Relaxed structures from a DFT study of interstitial Al in NiAl (Pm-3m)

They can include metastable forms and reference structures, such as a clean host or a free molecule. Learned potentials proposed many of the starting structures, and made any amorphous part.

A periodic cell (Al55Ni54), relaxed in r2SCAN:
109
Lattice="8.5913 8.5913 0 8.5913 0 8.5913 8.5913 0 -8.5913" pbc="T T T"
Al 12.831 4.324 -7.162
Al 15.778 7.051 -7.16
Al 10.085 1.528 -7.097
Ni 8.593 0.02 -5.81
Ni 14.372 8.574 -5.76
Ni 11.43 2.932 -5.707
Ni 14.275 5.775 -5.695
Ni 14.212 2.796 -5.633
Ni 17.184 5.67 -5.598
Al 7.194 1.462 -4.295
Al 9.992 1.462 -4.296
Al 12.761 1.46 -4.311
Al 10.007 4.342 -4.296
Al 12.87 4.326 -4.308
Al 15.723 4.283 -4.263
Al 12.911 7.189 -4.295
Al 15.773 7.176 -4.299
Al 18.595 7.176 -4.299
Ni 14.195 0.138 -2.984
Ni 5.778 0.026 -2.88
Ni 8.593 0.027 -2.871
Ni 11.408 0.026 -2.88
Ni 14.242 2.905 -2.899
Ni 11.507 5.697 -2.905
Ni 14.328 5.736 -2.875
Ni 17.184 5.727 -2.885
Ni 20.04 5.736 -2.875
Ni 5.782 2.925 -2.843
Ni 8.593 2.924 -2.843
Ni 11.403 2.926 -2.843
Al 10.394 7.305 -1.64
Al 15.619 1.545 -1.533
Al 4.335 1.452 -1.438
Al 7.171 1.457 -1.431
Al 10.015 1.457 -1.432
Al 12.851 1.452 -1.438
Al 12.891 4.332 -1.428
Al 15.761 4.32 -1.43
Al 18.608 4.32 -1.43
Al 7.217 4.383 -1.38
Al 9.969 4.383 -1.38
Al 12.972 7.194 -1.439
Al 15.769 7.185 -1.436
Al 18.599 7.185 -1.436
Al 21.397 7.194 -1.439
Ni 8.593 6.584 -0.721
Al 17.184 0.142 -0.07
Ni 5.73 0.033 0.014
Ni 8.593 0.044 0.013
Ni 11.456 0.033 0.014
Ni 2.858 0.054 0.047
Ni 14.328 0.054 0.047
Ni 8.593 2.744 0.049
Ni 17.184 2.767 -0.034
Ni 5.697 2.876 -0.044
Ni 11.489 2.876 -0.044
Ni 14.31 2.897 -0.014
Ni 20.059 2.897 -0.014
Ni 11.468 5.753 -0.01
Ni 14.347 5.752 -0.004
Ni 17.184 5.783 -0.004
Ni 20.021 5.752 -0.004
Ni 22.901 5.753 -0.01
Ni 8.593 5.026 0.668
Al 4.283 1.464 1.431
Al 12.903 1.464 1.431
Al 12.947 4.324 1.43
Al 15.777 4.333 1.413
Al 18.591 4.333 1.413
Al 9.999 7.051 1.431
Al 12.891 7.18 1.418
Al 15.749 7.192 1.431
Al 18.62 7.192 1.431
Al 21.477 7.18 1.418
Al 7.126 1.428 1.455
Al 10.06 1.428 1.455
Al 15.692 1.528 1.495
Al 6.861 4.161 1.591
Al 10.325 4.161 1.591
Ni 8.593 2.929 2.816
Ni 11.405 8.574 2.832
Ni 5.684 0.032 2.867
Ni 8.593 0.033 2.853
Ni 11.502 0.032 2.867
Ni 14.347 2.932 2.884
Ni 17.184 2.907 2.865
Ni 11.502 5.775 2.897
Ni 14.323 5.77 2.866
Ni 17.184 5.776 2.875
Ni 20.046 5.77 2.866
Ni 11.565 2.796 2.958
Al 7.18 1.452 4.284
Al 10.006 1.452 4.284
Al 13.016 1.46 4.281
Al 10.054 4.283 4.329
Al 12.907 4.326 4.283
Al 15.771 4.342 4.295
Al 12.866 7.189 4.297
Al 15.726 7.223 4.259
Al 18.642 7.223 4.259
Ni 11.582 0.138 5.608
Ni 17.184 5.817 5.607
Ni 8.593 2.866 5.727
Ni 11.535 2.905 5.692
Ni 14.27 5.697 5.687
Ni 17.184 8.577 5.865
Al 15.383 7.305 6.951
Al 10.158 1.545 7.058
Al 12.887 4.332 7.163

A periodic cell (Al55Ni54), relaxed in r2SCAN:
109
Lattice="8.5913 8.5913 0 8.5913 0 8.5913 8.5913 0 -8.5913" pbc="T T T"
Ni 11.478 2.899 -8.544
Al 9.984 1.422 -7.199
Al 12.895 4.329 -7.16
Al 15.719 7.137 -7.125
Ni 11.461 0.041 -5.722
Ni 11.459 2.805 -5.724
Ni 8.638 2.899 -5.705
Ni 14.279 2.901 -5.743
Ni 14.319 5.742 -5.733
Ni 17.231 8.536 -5.704
Ni 14.307 8.572 -5.676
Al 12.774 4.391 -4.408
Al 7.181 1.423 -4.252
Al 10.021 1.423 -4.285
Al 10.023 4.329 -4.288
Al 15.791 4.299 -4.321
Al 15.766 7.147 -4.286
Al 18.616 7.108 -4.286
Al 12.895 7.179 -4.288
Al 12.935 1.424 -4.247
Ni 14.146 3.244 -3.037
Ni 8.601 2.869 -2.864
Ni 11.44 2.901 -2.903
Ni 11.45 5.743 -2.863
Ni 17.186 5.695 -2.858
Ni 14.304 5.761 -2.878
Ni 20.033 8.537 -2.903
Ni 11.506 8.572 -2.876
Ni 17.192 8.568 -2.865
Ni 5.744 2.883 -2.847
Ni 14.335 8.554 -2.847
Ni 17.079 2.72 -2.746
Al 14.966 1.431 -2.216
Al 18.649 4.3 -1.462
Al 10.057 7.138 -1.463
Al 4.34 1.423 -1.411
Al 7.164 1.423 -1.427
Al 9.988 1.423 -1.444
Al 12.667 1.423 -1.405
Al 7.164 4.297 -1.427
Al 10.023 4.29 -1.438
Al 12.862 4.3 -1.392
Al 15.754 4.303 -1.429
Al 12.896 7.147 -1.417
Al 15.755 7.14 -1.428
Al 18.614 7.148 -1.438
Al 21.453 7.137 -1.393
Al 16.544 1.413 -0.639
Ni 14.431 0.125 -0.107
Ni 14.436 2.72 -0.104
Ni 5.727 2.869 0.01
Ni 8.584 2.883 -0.008
Ni 11.413 2.865 0.021
Ni 8.615 5.676 0.024
Ni 11.469 5.694 0.008
Ni 14.325 5.695 0.003
Ni 20.06 5.742 0.008
Ni 22.916 5.742 0.003
Ni 17.204 5.758 0.021
Ni 11.479 8.536 0.048
Ni 14.318 8.568 0.009
Ni 17.175 8.554 -0.008
Ni 20.004 8.572 0.021
Ni 17.358 3.237 0.174
Ni 8.774 8.193 0.183
Al 4.307 1.423 1.43
Al 7.147 1.423 1.397
Al 10.012 1.423 1.421
Al 12.907 1.423 1.421
Al 12.922 4.229 1.407
Al 7.153 4.289 1.431
Al 10.024 4.258 1.433
Al 12.897 7.108 1.433
Al 15.745 7.148 1.431
Al 18.614 7.179 1.431
Al 21.512 7.208 1.407
Al 15.721 4.3 1.466
Al 18.73 4.388 1.548
Al 10.145 7.046 1.553
Al 15.733 1.422 1.66
Ni 8.613 2.865 2.821
Ni 17.204 8.572 2.822
Ni 11.459 0.023 2.868
Ni 11.46 2.822 2.868
Ni 14.308 2.864 2.914
Ni 11.462 5.582 2.87
Ni 8.6 5.694 2.878
Ni 14.32 5.694 2.859
Ni 17.19 5.742 2.877
Ni 20.048 5.855 2.866
Ni 14.28 8.537 2.85
Al 7.186 1.423 4.076
Al 12.78 7.048 4.188
Al 10.012 1.423 4.316
Al 12.907 1.423 4.315
Al 9.999 4.229 4.33
Al 12.897 4.258 4.305
Al 15.766 4.289 4.305
Al 15.79 7.137 4.271
Al 18.589 7.208 4.329
Ni 14.152 8.2 5.561
Ni 11.506 2.865 5.715
Ni 11.451 5.694 5.729
Ni 14.306 5.678 5.715
Ni 17.186 5.742 5.733
Ni 8.484 0.126 5.84
Al 10.252 1.422 7.142
Al 12.897 4.289 7.175
Al 15.757 7.134 7.165

A periodic cell (Al55Ni54), relaxed in r2SCAN:
109
Lattice="8.5913 8.5913 0 8.5913 0 8.5913 8.5913 0 -8.5913" pbc="T T T"
Al 12.953 4.329 -7.196
Al 10.136 1.552 -7.05
Al 15.759 7.141 -6.942
Ni 8.646 0.047 -5.715
Ni 11.6 2.869 -5.733
Ni 11.488 5.728 -5.743
Ni 14.317 5.715 -5.688
Ni 17.201 5.715 -5.688
Al 10.134 4.186 -4.415
Al 7.168 1.429 -4.296
Al 10.074 1.432 -4.298
Al 12.953 1.406 -4.273
Al 12.924 4.304 -4.297
Al 15.759 4.315 -4.287
Al 12.893 7.174 -4.297
Al 15.759 7.18 -4.263
Al 18.626 7.174 -4.297
Ni 8.983 5.559 -3.043
Ni 5.721 0.009 -2.876
Ni 8.615 0.009 -2.876
Ni 11.488 0.002 -2.869
Ni 8.645 2.849 -2.914
Ni 11.488 2.858 -2.874
Ni 14.317 2.914 -2.887
Ni 17.202 2.914 -2.887
Ni 11.504 5.714 -2.888
Ni 14.299 5.744 -2.858
Ni 17.22 5.743 -2.859
Al 7.168 1.396 -1.456
Al 12.883 1.465 -1.473
Al 15.76 1.66 -1.461
Al 4.301 1.43 -1.449
Al 10.034 1.43 -1.449
Al 7.167 4.075 -1.417
Al 10.045 4.27 -1.404
Al 12.893 4.304 -1.428
Al 15.759 4.339 -1.422
Al 18.626 4.304 -1.428
Al 10.048 7.164 -1.438
Al 12.885 7.163 -1.439
Al 15.759 7.163 -1.439
Al 18.633 7.163 -1.439
Al 21.47 7.162 -1.44
Al 24.356 7.952 -0.65
Ni 8.465 5.84 -0.118
Ni 2.914 0.022 0.012
Ni 11.423 0.021 0.011
Ni 5.726 2.821 0.01
Ni 8.61 2.821 0.009
Ni 2.896 2.877 -0.003
Ni 11.44 2.876 -0.004
Ni 14.283 2.886 0.036
Ni 17.237 2.887 0.037
Ni 11.44 5.733 -0.009
Ni 14.313 5.726 -0.001
Ni 17.206 5.726 -0.002
Ni 20.079 5.733 -0.008
Ni 14.299 8.583 -0.019
Ni 17.219 8.583 -0.019
Ni 0.396 0.181 0.17
Ni 13.944 0.175 0.166
Al 4.332 1.432 1.421
Al 7.168 1.42 1.41
Al 10.003 1.431 1.42
Al 15.76 1.392 1.381
Al 7.168 4.315 1.409
Al 9.974 4.329 1.395
Al 12.853 4.303 1.42
Al 15.759 4.306 1.419
Al 18.665 4.304 1.421
Al 15.759 7.146 1.386
Al 12.893 7.152 1.42
Al 18.626 7.152 1.42
Al 12.793 1.548 1.538
Al 10.045 7.128 1.455
Al 21.473 7.128 1.455
Ni 5.726 0.02 2.811
Ni 8.61 0.02 2.81
Ni 11.44 5.728 2.847
Ni 14.282 5.687 2.838
Ni 17.236 5.688 2.838
Ni 2.896 0.007 2.866
Ni 11.439 0.007 2.866
Ni 14.282 0.047 2.875
Ni 5.768 2.868 2.857
Ni 8.568 2.867 2.857
Ni 11.327 2.866 2.855
Ni 14.377 2.867 2.856
Ni 17.142 2.868 2.858
Al 15.759 7.185 4.064
Al 12.791 4.183 4.173
Al 7.168 1.42 4.304
Al 9.974 1.406 4.318
Al 12.853 1.431 4.293
Al 10.003 4.303 4.292
Al 15.759 4.343 4.333
Al 12.883 7.198 4.259
Al 18.636 7.197 4.259
Ni 13.94 5.554 5.544
Ni 11.44 0.002 5.722
Ni 14.281 2.848 5.677
Ni 11.44 2.858 5.717
Ni 11.422 5.712 5.702
Ni 14.462 8.486 5.831
Ni 17.057 8.483 5.829
Al 15.754 6.374 6.363
Al 10.045 1.465 7.117
Al 12.882 4.269 7.188
Ni 14.462 5.843 8.476

A periodic cell (Al55Ni54), relaxed in r2SCAN:
109
Lattice="8.5913 8.5913 0 8.5913 0 8.5913 8.5913 0 -8.5913" pbc="T T T"
Ni 11.437 2.851 -8.588
Ni 14.279 5.697 -8.543
Al 12.85 4.28 -7.159
Al 15.756 7.192 -7.198
Al 10.042 1.455 -7.125
Ni 8.607 2.869 -5.676
Ni 11.437 2.856 -5.732
Ni 14.279 2.896 -5.741
Ni 14.374 5.716 -5.722
Ni 17.139 5.716 -5.722
Ni 14.279 8.536 -5.704
Ni 17.234 8.536 -5.704
Al 12.79 4.398 -4.405
Al 7.165 1.403 -4.251
Al 10.032 1.409 -4.285
Al 12.88 1.386 -4.32
Al 10.001 4.28 -4.286
Al 12.85 7.152 -4.286
Al 15.756 7.154 -4.284
Al 18.663 7.152 -4.286
Al 15.757 4.24 -4.247
Ni 13.939 3.027 -3.033
Ni 11.42 2.87 -2.877
Ni 8.607 5.669 -2.875
Ni 11.437 5.725 -2.862
Ni 14.279 5.735 -2.902
Ni 17.234 5.735 -2.902
Ni 11.437 8.581 -2.857
Ni 14.31 8.574 -2.864
Ni 17.203 8.575 -2.864
Ni 20.076 8.581 -2.857
Ni 5.705 2.84 -2.846
Ni 8.625 2.84 -2.846
Ni 14.459 0.098 -2.749
Al 15.756 2.209 -2.216
Al 10.042 7.118 -1.462
Al 21.471 7.118 -1.462
Al 4.291 1.42 -1.427
Al 7.165 1.42 -1.427
Al 10.039 1.42 -1.427
Al 12.876 1.42 -1.427
Al 7.165 4.245 -1.41
Al 10.032 4.279 -1.416
Al 12.88 4.314 -1.392
Al 18.633 4.314 -1.392
Al 15.756 4.508 -1.405
Al 12.89 7.153 -1.437
Al 15.756 7.187 -1.444
Al 18.623 7.153 -1.437
Al 15.756 0.631 -0.638
Ni 14.459 2.742 -0.105
Ni 17.053 2.742 -0.105
Ni 5.705 0 -0.007
Ni 8.625 0.001 -0.007
Ni 5.719 2.857 0.01
Ni 8.612 2.857 0.01
Ni 11.485 2.851 0.004
Ni 8.643 5.697 0.049
Ni 11.485 5.707 0.009
Ni 20.028 5.707 0.009
Ni 14.314 5.763 0.022
Ni 17.198 5.762 0.022
Ni 11.502 8.561 0.023
Ni 20.011 8.562 0.023
Ni 8.982 8.405 0.179
Ni 22.53 8.405 0.18
Al 4.299 1.431 1.432
Al 7.165 1.437 1.398
Al 10.032 1.431 1.432
Al 7.165 4.277 1.431
Al 10.071 4.28 1.433
Al 12.95 4.255 1.408
Al 15.756 4.268 1.421
Al 18.563 4.255 1.407
Al 12.921 7.152 1.433
Al 15.756 7.163 1.422
Al 18.592 7.152 1.433
Al 12.88 1.455 1.467
Al 10.132 7.034 1.552
Al 21.381 7.033 1.552
Al 15.756 1.442 1.661
Ni 14.314 8.563 2.822
Ni 17.198 8.563 2.822
Ni 8.643 2.896 2.85
Ni 11.485 2.856 2.86
Ni 14.314 2.869 2.916
Ni 11.597 5.716 2.869
Ni 14.357 5.716 2.869
Ni 17.156 5.716 2.869
Ni 19.915 5.716 2.869
Ni 11.485 8.576 2.878
Ni 20.028 8.576 2.878
Al 7.165 1.398 4.077
Al 10.132 4.398 4.186
Al 10.042 1.385 4.271
Al 12.89 1.409 4.306
Al 12.921 4.28 4.305
Al 15.756 4.269 4.316
Al 12.95 7.177 4.33
Al 15.757 7.163 4.316
Al 18.563 7.177 4.33
Ni 8.983 3.026 5.558
Ni 11.502 2.87 5.715
Ni 11.485 5.725 5.729
Ni 14.315 5.67 5.716
Ni 8.462 0.099 5.843
Al 15.757 6.924 7.143
Al 10.045 1.42 7.165
Al 12.89 4.279 7.175

A periodic cell (Al55Ni54), relaxed in r2SCAN:
109
Lattice="8.5913 8.5913 0 8.5913 0 8.5913 8.5913 0 -8.5913" pbc="T T T"
Ni 11.625 3.045 -8.198
Ni 17.003 8.424 -8.2
Al 10.018 1.439 -7.136
Al 12.996 4.417 -7.049
Al 15.631 7.052 -7.05
Ni 5.712 0.003 -5.697
Ni 11.468 2.888 -5.679
Ni 14.322 2.874 -5.697
Ni 11.453 5.743 -5.697
Ni 17.173 5.725 -5.697
Ni 17.159 8.58 -5.68
Ni 14.313 5.734 -5.584
Al 7.159 1.449 -4.292
Al 10.017 1.438 -4.299
Al 12.876 1.427 -4.292
Al 10.007 4.297 -4.292
Al 12.877 4.298 -4.26
Al 15.749 7.17 -4.26
Al 18.619 7.171 -4.292
Al 15.774 4.272 -4.232
Al 12.852 7.195 -4.231
Ni 8.598 0.018 -2.885
Ni 11.454 0.001 -2.872
Ni 8.58 2.875 -2.872
Ni 11.437 2.858 -2.886
Ni 14.266 2.887 -2.867
Ni 11.466 5.687 -2.867
Ni 17.16 5.78 -2.867
Ni 14.359 8.581 -2.867
Ni 14.313 5.734 -2.825
Al 4.514 1.416 -1.425
Al 10.017 1.438 -1.425
Al 12.842 1.421 -1.425
Al 7.193 1.455 -1.425
Al 15.521 1.46 -1.425
Al 7.16 4.295 -1.425
Al 10 4.262 -1.425
Al 12.866 4.287 -1.425
Al 15.761 4.286 -1.425
Al 18.587 4.526 -1.425
Al 10.039 6.941 -1.425
Al 12.865 7.181 -1.425
Al 15.76 7.181 -1.425
Al 18.625 7.205 -1.425
Al 21.466 7.172 -1.425
Ni 2.747 0.116 -0.128
Ni 17.286 2.759 -0.128
Ni 8.598 0.018 0.035
Ni 11.454 0.001 0.021
Ni 8.58 2.875 0.021
Ni 11.437 2.858 0.035
Ni 14.266 2.887 0.017
Ni 11.466 5.687 0.017
Ni 14.313 5.734 -0.025
Ni 17.16 5.78 0.017
Ni 14.359 8.581 0.017
Ni 5.741 2.913 0.053
Ni 8.542 5.715 0.052
Ni 20.084 5.753 0.052
Ni 22.886 8.554 0.052
Al 7.159 1.449 1.442
Al 10.017 1.438 1.449
Al 12.876 1.427 1.441
Al 10.006 4.297 1.441
Al 12.876 4.297 1.41
Al 15.774 4.272 1.381
Al 12.851 7.195 1.381
Al 15.749 7.17 1.41
Al 18.619 7.171 1.441
Al 4.319 1.403 1.452
Al 15.715 1.473 1.452
Al 7.158 4.298 1.481
Al 18.574 4.332 1.452
Al 10.052 7.136 1.452
Al 21.468 7.17 1.481
Ni 14.312 5.733 2.734
Ni 2.856 0.008 2.847
Ni 5.712 0.003 2.847
Ni 11.467 2.888 2.83
Ni 14.322 2.873 2.846
Ni 17.178 2.869 2.847
Ni 11.453 5.743 2.847
Ni 17.173 5.724 2.846
Ni 17.158 8.579 2.829
Ni 11.448 0.008 2.894
Ni 8.587 2.869 2.894
Al 12.995 4.416 4.2
Al 15.63 7.051 4.199
Al 10.017 1.438 4.286
Al 12.911 1.404 4.29
Al 7.124 1.473 4.289
Al 9.982 4.332 4.289
Al 15.749 4.297 4.26
Al 18.643 7.136 4.289
Al 12.877 7.17 4.26
Ni 11.623 3.044 5.349
Ni 17.001 8.422 5.348
Ni 14.331 2.913 5.689
Ni 17.133 5.715 5.689
Ni 11.493 5.752 5.689
Ni 14.294 8.554 5.689
Ni 14.313 5.734 5.784
Ni 11.34 0.117 5.869
Ni 8.696 2.761 5.869
Al 9.228 0.649 7.163
Al 10.806 2.227 7.168
Al 12.837 4.258 7.167
Al 15.789 7.21 7.166
Ni 14.313 5.734 8.549

A periodic cell (Al55Ni54), relaxed in r2SCAN:
109
Lattice="8.5913 8.5913 0 8.5913 0 8.5913 8.5913 0 -8.5913" pbc="T T T"
Al 10.062 1.449 -7.184
Al 15.725 7.112 -7.183
Al 12.9 4.274 -7.142
Ni 17.368 8.4 -6.124
Ni 11.511 2.863 -5.748
Ni 11.464 5.71 -5.706
Ni 14.312 5.663 -5.748
Ni 5.847 0.093 -5.603
Ni 8.49 2.735 -5.603
Al 7.958 0.625 -4.307
Al 10.257 1.436 -4.307
Al 12.935 1.397 -4.306
Al 15.777 4.238 -4.306
Al 10.017 4.262 -4.306
Al 12.911 4.262 -4.306
Al 15.738 6.917 -4.306
Al 12.912 7.157 -4.306
Al 18.579 7.186 -4.306
Ni 5.847 0.092 -3.009
Ni 8.491 2.735 -3.008
Ni 11.511 2.862 -2.864
Ni 11.464 5.709 -2.906
Ni 14.311 5.663 -2.864
Ni 14.34 2.833 -2.846
Ni 17.235 5.691 -2.828
Ni 20.074 8.53 -2.829
Ni 5.561 3.02 -2.488
Ni 17.365 8.399 -2.488
Al 10.003 4.248 -1.5
Al 12.9 4.273 -1.471
Al 10.028 7.146 -1.471
Al 12.925 7.171 -1.5
Al 4.275 1.379 -1.429
Al 7.168 1.414 -1.426
Al 10.062 1.448 -1.429
Al 12.901 1.403 -1.44
Al 15.76 1.414 -1.432
Al 7.203 4.307 -1.429
Al 15.77 4.272 -1.439
Al 18.619 4.274 -1.4
Al 15.725 7.111 -1.429
Al 21.492 7.146 -1.4
Al 18.738 7.027 -1.339
Ni 14.31 2.864 -0.051
Ni 11.464 5.709 -0.147
Ni 8.619 8.556 -0.052
Ni 2.864 2.85 0.013
Ni 8.599 2.844 -0.034
Ni 11.455 2.849 -0.034
Ni 17.19 2.845 0.013
Ni 5.718 2.864 0.031
Ni 5.734 5.719 0.014
Ni 8.604 5.7 -0.035
Ni 14.324 5.718 -0.034
Ni 17.195 5.7 0.014
Ni 11.473 8.57 -0.034
Ni 14.329 8.575 -0.034
Ni 17.209 8.555 0.031
Ni 20.065 8.57 0.014
Ni 22.921 8.575 0.013
Ni 20.055 5.71 0.126
Al 12.781 4.392 1.319
Al 10.147 7.027 1.318
Al 4.31 1.403 1.419
Al 7.168 1.414 1.411
Al 10.027 1.425 1.419
Al 12.866 1.379 1.408
Al 15.76 1.414 1.405
Al 7.179 4.273 1.419
Al 10.028 4.273 1.379
Al 15.795 4.307 1.408
Al 12.9 7.146 1.379
Al 15.749 7.146 1.419
Al 18.619 7.146 1.45
Al 18.594 4.248 1.479
Al 21.517 7.171 1.479
Ni 14.154 3.02 2.468
Ni 5.749 2.834 2.825
Ni 8.605 2.851 2.839
Ni 11.445 2.889 2.808
Ni 8.644 5.691 2.808
Ni 14.285 5.728 2.808
Ni 17.208 5.756 2.843
Ni 11.483 8.53 2.808
Ni 14.323 8.568 2.839
Ni 17.179 8.586 2.825
Ni 20.009 8.557 2.843
Ni 11.464 5.71 2.903
Al 7.168 1.414 4.285
Al 9.993 1.431 4.285
Al 12.672 1.392 4.286
Al 14.971 2.203 4.286
Al 12.94 4.234 4.285
Al 10.026 4.271 4.285
Al 15.782 4.502 4.285
Al 12.902 7.148 4.285
Al 15.743 7.181 4.285
Al 18.608 7.157 4.285
Ni 8.605 2.852 5.732
Ni 11.464 5.71 5.668
Ni 17.208 5.756 5.727
Ni 14.323 8.568 5.732
Ni 17.18 8.585 5.746
Ni 20.008 8.556 5.727
Ni 11.445 2.89 5.763
Ni 14.285 5.729 5.762
Al 10.027 1.425 7.151
Al 15.749 7.147 7.152
Al 12.782 4.393 7.252
